Relaxed surfaces of TlCsRb2At4 (R-3m)

Miller indices refer to the conventional cell with roughly a = 6.3 Å, c = 30.9 Å. A slab's termination, or an adsorbate's site, needn't be the most stable one. Unless it was free, the lattice is the bulk crystal's, which may come from another functional.

A (0001) slab (16 At, 4 Cs, 8 Rb and 4 Tl atoms), relaxed in r2SCAN+rVV10:
32
Lattice="6.3043 0 0 0 10.9193 0 0 0 37.0844" pbc="T T F"
Tl 0 10.863 8.637
At 3.152 1.526 9.22
At 0 7.559 9.25
Rb 0 3.83 10.356
Rb 3.152 8.95 10.78
At 3.152 5.388 11.942
At 0 0.079 12
Cs 3.152 1.846 13.347
Cs 0 7.25 13.334
At 3.152 9.098 14.746
At 0 3.639 14.821
Rb 3.152 5.468 16.017
Rb 0 10.908 16.051
At 3.152 1.81 17.327
At 0 7.288 17.335
Tl 0 3.646 18.495
Tl 3.152 9.093 18.59
At 3.152 5.451 19.75
At 0 0.01 19.757
Rb 3.152 1.831 21.034
Rb 0 7.272 21.067
At 0 3.641 22.339
At 3.152 9.1 22.263
Cs 0 10.894 23.737
Cs 3.152 5.489 23.75
At 3.152 1.741 25.084
At 0 7.351 25.143
Rb 0 3.79 26.304
Rb 3.152 8.909 26.728
At 3.152 5.18 27.834
At 0 0.294 27.864
Tl 3.152 1.876 28.447

A (0001) slab (8 At, 2 Cs, 4 Rb and 2 Tl atoms), relaxed in r2SCAN+rVV10 with the first 8 atoms held:
16
Lattice="6.3043 0 0 -3.1521 5.4597 0 0 0 35.6601" pbc="T T F"
At 3.152 1.82 13.144
Rb 0 3.64 14.459
At 0 0 15.694
Cs 3.152 1.82 17.118
At 0 3.64 18.542
Rb 0 0 19.777
At 3.152 1.82 21.092
Tl 0 3.64 22.294
At 0 0 8.318
Rb 3.152 1.82 9.168
At 0 3.64 10.786
Tl 0 0 11.632
At 0 0 23.769
Rb 3.152 1.82 24.696
At 0 3.64 26.572
Cs 0 0 27.742

A (01-18) slab (16 At, 4 Cs, 8 Rb and 4 Tl atoms), relaxed in r2SCAN+rVV10:
32
Lattice="6.3043 0 0 0 17.8643 0 0 0 26.0836" pbc="T T F"
At 0 2.171 8.028
Cs 3.152 4.51 8.168
Rb 3.152 17.73 8.233
At 0 6.854 8.317
At 0 15.454 8.258
Rb 3.152 9.077 8.405
At 0 11.188 8.453
Tl 3.152 13.384 8.749
Cs 0 0.061 11.323
Tl 0 8.917 11.277
At 3.152 2.35 11.428
At 3.152 15.582 11.432
Rb 0 4.579 11.452
At 3.152 6.829 11.471
At 3.152 11.181 11.484
Rb 0 13.343 11.504
Rb 3.152 0.138 14.58
At 0 2.3 14.6
At 0 6.652 14.612
Rb 3.152 8.902 14.632
At 0 11.131 14.656
At 0 15.764 14.651
Tl 3.152 4.564 14.807
Cs 3.152 13.42 14.761
Tl 0 0.097 17.335
At 3.152 2.293 17.63
Rb 0 4.404 17.679
At 3.152 6.627 17.766
At 3.152 15.891 17.826
Cs 0 8.971 17.916
Rb 0 13.615 17.85
At 3.152 11.31 18.055

A (01-15) slab (24 At, 6 Cs, 12 Rb and 6 Tl atoms), relaxed in r2SCAN+rVV10 with the first 18 atoms held:
48
Lattice="12.6085 0 0 3.1521 13.7829 0 0 0 28.6821" pbc="T T F"
Tl 6.304 10.178 12.291
Tl 12.609 10.178 12.291
At 3.152 8.074 12.864
At 9.456 8.074 12.864
Rb 6.304 5.885 13.363
Rb 12.609 5.885 13.363
At 3.152 3.756 13.914
At 9.456 3.756 13.914
Cs 6.304 1.485 14.341
Cs 12.609 1.485 14.341
At 6.304 12.996 14.768
At 12.609 12.996 14.768
Rb 3.152 10.867 15.319
Rb 9.456 10.867 15.319
At 6.304 8.678 15.818
At 12.609 8.678 15.818
Tl 3.152 6.574 16.391
Tl 9.456 6.574 16.391
At 6.098 11.797 8.71
At 12.795 11.757 8.738
Tl 3.144 13.538 8.693
Rb 9.454 9.798 9.2
Rb 3.151 9.509 9.348
At 12.581 7.448 9.776
At 6.339 7.507 9.759
Cs 3.176 5.146 10.182
Cs 9.437 5.166 10.188
At 12.614 2.762 10.54
At 6.303 2.898 10.652
Rb 3.306 0.647 11.275
Rb 9.301 0.652 11.27
At 9.456 12.232 11.845
At 3.149 12.307 11.827
At 6.304 4.521 16.837
At 12.612 4.445 16.855
Rb 3.307 2.317 17.412
Rb 9.302 2.323 17.407
At 6.306 0.072 18.03
At 12.603 0.207 18.142
Cs 6.324 11.587 18.495
Cs 12.585 11.606 18.5
At 9.422 9.246 18.923
At 3.18 9.304 18.906
Rb 12.61 7.243 19.334
Rb 6.307 6.954 19.482
At 2.966 4.996 19.944
Tl 12.616 3.214 19.989
At 9.662 4.956 19.972

A (11-20) slab (16 At, 4 Cs, 8 Rb and 4 Tl atoms), relaxed in r2SCAN+rVV10 with the first 16 atoms held:
32
Lattice="10.9193 0 0 3.6398 10.3522 0 0 0 25.8364" pbc="T T F"
Tl 5.46 0 11.342
At 1.82 1.202 11.342
Rb 9.099 2.517 11.342
At 5.46 3.752 11.342
Cs 1.82 5.176 11.342
At 9.099 6.6 11.342
Rb 5.46 7.835 11.342
At 12.739 9.15 11.342
Tl 0 0 14.494
At 7.28 1.202 14.494
Rb 3.64 2.517 14.494
At 10.919 3.752 14.494
Cs 7.28 5.176 14.494
At 3.64 6.6 14.494
Rb 10.919 7.835 14.494
At 7.28 9.15 14.494
At 10.944 3.744 8.134
Cs 7.28 5.176 8.085
At 3.615 6.609 8.134
At 7.289 1.205 8.258
Rb 3.605 2.528 8.256
Rb 10.954 7.824 8.256
At 7.271 9.147 8.258
Tl 0 0 8.569
Tl 5.46 0 17.268
At 1.829 1.205 17.579
Rb 9.065 2.528 17.581
Rb 5.494 7.824 17.581
At 12.73 9.147 17.579
At 5.484 3.744 17.702
At 9.075 6.609 17.702
Cs 1.82 5.176 17.751

A (12-38) slab (24 At, 6 Cs, 12 Rb and 6 Tl atoms), relaxed in r2SCAN+rVV10:
48
Lattice="12.6554 0 0 -6.2809 15.4518 0 0 0 25.6128" pbc="T T F"
Cs 3.269 5.495 8.003
At 3.167 1.562 8.165
At 9.528 1.714 8.16
At -3.445 9.381 8.262
At 3.536 9.455 8.28
Rb -3.17 13.164 8.334
Rb 3.267 13.297 8.418
Tl 9.492 5.147 8.72
At -0.044 6.206 9.85
Cs 0.026 10.159 9.878
Rb -0.009 2.338 10.034
Rb 6.379 2.394 10.016
At 6.443 6.323 10.049
At 0.067 14.083 9.99
At 6.377 13.977 10.061
Tl 6.463 10.202 10.181
Cs 3.184 0.074 11.913
At 9.423 3.9 11.937
At 3.342 4.011 11.935
Rb -3.122 7.812 11.853
Rb 3.269 7.884 11.862
At -3.122 11.648 12.022
At 3.207 11.752 12.016
Tl 3.247 15.387 12.175
Tl 6.361 5.238 13.437
At 6.402 8.873 13.596
At 0.075 8.977 13.591
At -0.108 1.162 13.678
At 6.467 1.273 13.676
Cs 0.05 5.099 13.7
Rb 6.34 12.74 13.751
Rb 0.075 12.813 13.76
Tl 3.145 10.423 15.432
Rb 3.243 2.834 15.579
Rb 9.51 2.778 15.597
At 9.542 6.541 15.623
At 3.232 6.648 15.552
At 3.166 14.301 15.563
Cs -3.073 10.466 15.735
At -3.003 14.419 15.763
Tl 6.397 0.026 16.893
Rb 6.341 7.328 17.195
Rb 0.123 7.46 17.279
At 6.073 11.17 17.333
At 0.067 3.611 17.447
At 0.398 11.244 17.351
At 6.361 3.459 17.453
Cs 6.34 15.13 17.61

A (01-12) slab (12 At, 3 Cs, 6 Rb and 3 Tl atoms), relaxed in r2SCAN+rVV10:
24
Lattice="6.3043 0 0 0 10.9734 0 0 0 31.7847" pbc="T T F"
Rb 0 7.453 8.481
At 3.152 5.767 9.239
At 0 10.816 9.499
Cs 0 3.564 10.533
Tl 3.152 9.476 10.989
At 3.152 1.796 12.016
At 0 7.362 12.153
Rb 3.152 5.572 13.241
Rb 0 10.961 13.363
At 0 3.788 14.578
At 3.152 9.094 14.605
Cs 3.152 1.865 15.892
Tl 0 7.352 15.892
At 3.152 5.609 17.18
At 0 10.915 17.206
Rb 0 3.742 18.421
Rb 3.152 9.131 18.544
At 0 7.341 19.631
At 3.152 1.934 19.768
Tl 3.152 5.227 20.796
Cs 0 0.165 21.252
At 0 3.887 22.286
At 3.152 8.936 22.546
Rb 0 7.25 23.304

A (02-21) slab (32 At, 8 Cs, 16 Rb and 8 Tl atoms), relaxed in r2SCAN+rVV10:
64
Lattice="12.6085 0 0 -3.1521 20.7842 0 0 0 27.2574" pbc="T T F"
At 6.29 3.917 8.443
At 0.001 3.524 8.461
Tl -0.001 0.081 8.717
Rb -0.002 7.497 8.89
Rb 6.306 7.579 8.939
At -0.005 11.196 9.273
At 6.301 11.273 9.314
Cs -0.034 15.144 9.258
Cs 6.321 15.209 9.365
At -0.215 19.129 9.636
At 6.482 19.24 9.802
Rb 3.333 2.371 10.012
Rb 9.266 2.422 10.012
At 3.128 6.598 10.526
At 9.482 6.575 10.527
Tl 3.138 10.314 11.023
Tl 9.469 10.281 11.056
At 3.119 14.115 11.103
At 9.474 14.08 11.156
Rb 3.088 18.005 11.582
Rb 9.488 17.907 11.764
At 0.09 0.847 11.929
At 6.268 0.859 11.966
Cs 0.009 4.803 12.2
Cs 6.301 4.836 12.229
At -0.008 8.709 12.771
At 6.313 8.705 12.783
Rb -0.002 12.526 12.914
Rb 6.303 12.508 12.931
At 6.276 16.523 13.277
At 0.01 16.581 13.346
Tl 6.152 20.263 13.509
Tl 0.152 20.35 13.748
At 9.446 3.247 13.911
At 3.18 3.305 13.981
Rb 3.153 7.32 14.327
Rb 9.458 7.302 14.344
At 3.144 11.124 14.475
At 9.464 11.12 14.486
Cs 3.156 14.993 15.028
Cs 9.447 15.025 15.058
At 3.189 18.969 15.291
At 9.367 18.981 15.328
Rb -0.031 1.921 15.494
Rb 6.368 1.823 15.676
At -0.018 5.748 16.101
At 6.338 5.713 16.154
Tl -0.013 9.547 16.201
Tl 6.318 9.514 16.235
At 6.329 13.23 16.732
At -0.026 13.253 16.73
Rb 0.19 17.406 17.245
Rb 6.123 17.457 17.245
At 2.975 0.588 17.455
At 9.671 0.699 17.621
Cs 3.136 4.62 17.893
At 3.156 8.555 17.944
Cs 9.491 4.684 18
At 9.462 8.632 17.985
Rb 3.15 12.249 18.318
Rb 9.458 12.331 18.367
Tl 9.457 19.747 18.54
At 3.166 15.912 18.814
At 9.456 16.304 18.797

A (10-10) slab (24 At, 6 Cs, 12 Rb and 6 Tl atoms), relaxed in r2SCAN+rVV10:
48
Lattice="6.3043 0 0 0 31.0565 0 0 0 25.4794" pbc="T T F"
Cs 0 15.195 7.948
At 0 19.148 8.044
At 0 3.525 8.196
At 0 27.278 8.183
Rb 0 7.474 8.266
At 0 11.213 8.285
Rb 0 22.916 8.3
Tl 0 30.859 8.685
At 3.152 14.254 9.859
Rb 3.152 18.314 9.895
At 3.152 22.065 9.905
Cs 3.152 26.075 9.926
Rb 3.152 2.784 9.976
At 3.152 6.715 9.956
Tl 3.152 10.532 10.107
At 3.152 30.073 10.082
Rb 0 12.861 11.781
At 0 16.888 11.784
At 0 24.457 11.832
Cs 0 5.14 11.86
Tl 0 20.573 11.888
Rb 0 28.428 11.941
At 0 1.152 12.002
At 0 9.057 11.996
At 3.152 11.647 13.483
At 3.152 19.553 13.478
Rb 3.152 23.333 13.538
Tl 3.152 0.131 13.592
Cs 3.152 15.564 13.62
At 3.152 27.303 13.647
At 3.152 3.816 13.696
Rb 3.152 7.844 13.698
Tl 0 10.172 15.372
At 0 21.688 15.397
At 0 13.989 15.523
Rb 0 17.921 15.503
Rb 0 2.39 15.584
At 0 6.45 15.62
Cs 0 25.686 15.553
At 0 29.696 15.574
Tl 3.152 20.902 16.795
At 3.152 9.491 17.195
Rb 3.152 13.23 17.214
Rb 3.152 28.845 17.18
At 3.152 17.18 17.283
At 3.152 24.483 17.296
At 3.152 1.557 17.436
Cs 3.152 5.51 17.532

A (1 0 -1 16) slab (24 At, 6 Cs, 12 Rb and 6 Tl atoms), relaxed in r2SCAN+rVV10 with the first 16 atoms held:
48
Lattice="6.3043 0 0 0 30.9037 0 0 0 25.7698" pbc="T T F"
At 0 19.435 11.848
Rb 0 23.278 11.904
At 0 27.148 11.884
Tl 0 0.077 11.97
Rb 0 7.779 12.037
Cs 0 15.528 11.97
At 0 3.909 12.057
At 0 11.622 12.093
At 3.152 1.389 13.713
At 3.152 24.579 13.677
Rb 3.152 28.422 13.732
Tl 3.152 5.221 13.799
Cs 3.152 20.673 13.799
At 3.152 9.053 13.886
Rb 3.152 12.923 13.866
At 3.152 16.766 13.922
At 0 9.455 8.082
Cs 0 5.463 8.223
At 0 17.188 8.153
Rb 0 13.302 8.254
At 0 1.498 8.383
At 0 24.696 8.439
Rb 0 28.575 8.449
Tl 0 20.905 8.645
Rb 3.152 17.998 9.945
At 3.152 21.855 9.93
At 3.152 14.148 10.005
Cs 3.152 10.203 10.125
At 3.152 29.491 10.118
Rb 3.152 2.399 10.201
At 3.152 6.303 10.235
Tl 3.152 25.641 10.206
At 0 29.899 15.535
Rb 0 2.898 15.569
Tl 0 10.56 15.564
Cs 0 25.998 15.645
At 0 6.71 15.652
At 0 14.347 15.839
Rb 0 18.203 15.825
At 0 22.054 15.765
Tl 3.152 15.296 17.124
Rb 3.152 7.626 17.321
At 3.152 11.505 17.331
At 3.152 3.799 17.387
Rb 3.152 22.899 17.515
Cs 3.152 30.738 17.547
At 3.152 19.013 17.617
At 3.152 26.746 17.688

A (11-23) slab (32 At, 8 Cs, 16 Rb and 8 Tl atoms), relaxed in r2SCAN+rVV10 with the first 22 atoms held:
64
Lattice="10.9734 0 0 3.6218 21.5362 0 0 0 28.4418" pbc="T T F"
Rb 10.933 1.852 12.289
Rb 12.744 12.62 12.289
At 1.729 5.246 12.648
At 3.539 16.014 12.648
Cs 3.676 8.609 13.063
Cs 5.487 19.377 13.063
At 3.812 1.204 13.478
At 5.623 11.972 13.478
Rb 5.581 4.598 13.838
Rb 7.392 15.366 13.838
At 7.425 7.979 14.221
At 9.236 18.747 14.221
Tl 7.352 0.609 14.571
Tl 9.162 11.377 14.571
At 9.089 4.008 14.921
At 10.9 14.776 14.921
Rb 10.933 7.388 15.304
Rb 12.744 18.157 15.304
At 10.891 0.014 15.664
At 12.702 10.782 15.664
Cs 1.865 3.377 16.079
Cs 3.676 14.145 16.079
At 11.228 18.924 8.22
Tl 11.35 11.577 8.824
At 12.756 14.591 8.856
Tl 9.286 0.334 9.04
At 10.838 4.001 8.971
Rb 1.965 7.079 9.392
Rb 3.63 17.94 9.372
At 3.602 10.49 9.534
At 5.371 21.242 9.596
Cs 3.617 3.067 9.932
Cs 5.485 13.84 9.957
At 5.625 6.399 10.339
At 7.35 17.164 10.378
Rb 9.076 20.474 10.812
Rb 7.266 9.699 10.936
Tl 10.797 16.673 10.912
At 9.196 13.093 11.055
At 7.309 2.324 11.177
Tl 9.069 5.495 11.572
At 10.866 9.17 11.619
At 12.719 20.056 12.02
At 3.672 6.78 16.427
At 5.681 17.671 16.819
Rb 7.382 21.139 16.908
Rb 5.57 10.119 17.182
Tl 9.375 16.997 17.185
At 5.647 2.902 17.264
At 7.439 13.67 17.283
Tl 7.43 6.454 17.638
At 9.17 9.622 17.826
At 10.82 20.314 17.904
Rb 9.136 2.214 18.229
Rb 10.96 12.919 18.238
At 10.79 5.482 18.786
At 12.634 16.28 18.773
Cs 3.344 19.706 19.171
Cs 1.809 8.74 19.252
At 1.724 1.338 19.584
At 3.433 12.156 19.572
Rb 3.5 4.62 19.702
Rb 5.189 15.242 19.702
At 5.548 7.627 20.216

A (1 0 -1 10) slab (16 At, 4 Cs, 8 Rb and 4 Tl atoms), relaxed in r2SCAN+rVV10:
32
Lattice="6.3043 0 0 0 20.9372 0 0 0 27.0545" pbc="T T F"
Rb 0 11.878 8.647
At 3.152 5.649 8.693
At 0 15.488 8.792
Cs 0 19.279 9.311
At 0 1.994 9.947
Tl 3.152 8.566 10.164
At 3.152 12.397 10.365
Rb 0 5.699 10.678
Rb 3.152 16.044 10.778
At 0 9.491 11.505
At 3.152 19.793 11.568
Cs 3.152 2.937 11.788
Tl 0 13.596 12.412
At 0 17.126 12.889
At 3.152 6.756 12.974
Rb 0 0.084 13.39
Rb 3.152 10.526 13.665
At 0 3.854 14.08
At 3.152 14.421 14.165
Tl 3.152 17.951 14.642
Cs 0 7.673 15.266
At 3.152 1.119 15.55
At 0 11.755 15.486
Rb 0 15.503 16.276
Rb 3.152 4.911 16.377
At 0 19.15 16.69
Tl 0 2.044 16.89
At 3.152 8.616 17.107
Cs 3.152 12.269 17.744
At 3.152 16.06 18.262
At 0 4.961 18.362
Rb 3.152 19.67 18.407

A (10-11) slab (24 At, 6 Cs, 12 Rb and 6 Tl atoms), relaxed in r2SCAN+rVV10 with the first 22 atoms held:
48
Lattice="10.9734 0 0 3.6218 12.0772 0 0 0 32.5116" pbc="T T F"
Rb 3.582 2.217 12.923
Rb 5.393 8.255 12.923
At 11.047 3.269 13.567
At 12.857 9.307 13.567
Cs 7.298 4.393 14.255
Cs 9.109 10.432 14.255
At 3.549 5.517 14.943
At 5.36 11.556 14.943
Rb 9.202 0.531 15.587
Rb 11.013 6.57 15.587
At 5.35 1.686 16.294
At 7.161 7.725 16.294
Tl 1.811 2.748 16.944
Tl 3.622 8.786 16.944
At 9.245 3.809 17.593
At 11.056 9.848 17.593
Rb 5.393 4.964 18.3
Rb 7.204 11.003 18.3
At 1.884 6.017 18.944
At 3.695 12.055 18.944
Cs 7.298 1.102 19.632
Cs 9.109 7.141 19.632
At 10.687 6.683 8.163
Cs 5.055 1.749 8.731
Cs 7.034 7.792 8.764
At 1.55 2.617 9.576
At 3.521 9.017 9.587
Rb 9.285 4.029 10.376
Rb 11.009 9.654 10.389
At 5.403 4.936 10.733
Tl 1.918 6.034 10.85
At 7.327 10.997 10.832
Tl 3.827 11.999 11.646
At 7.509 1.059 11.821
At 9.065 7.146 12.27
At 5.319 8.286 20.129
At 3.531 2.222 20.536
Rb 10.937 3.302 21.036
Rb 12.675 9.35 21.217
At 7.137 4.495 21.745
At 8.923 10.43 21.778
Tl 3.622 5.88 22.09
Tl 5.214 11.201 22.095
At 9.393 0.543 23.013
At 11.222 6.418 23.033
Rb 5.87 1.543 23.482
Rb 7.73 7.54 23.722
At 4.256 8.604 24.195
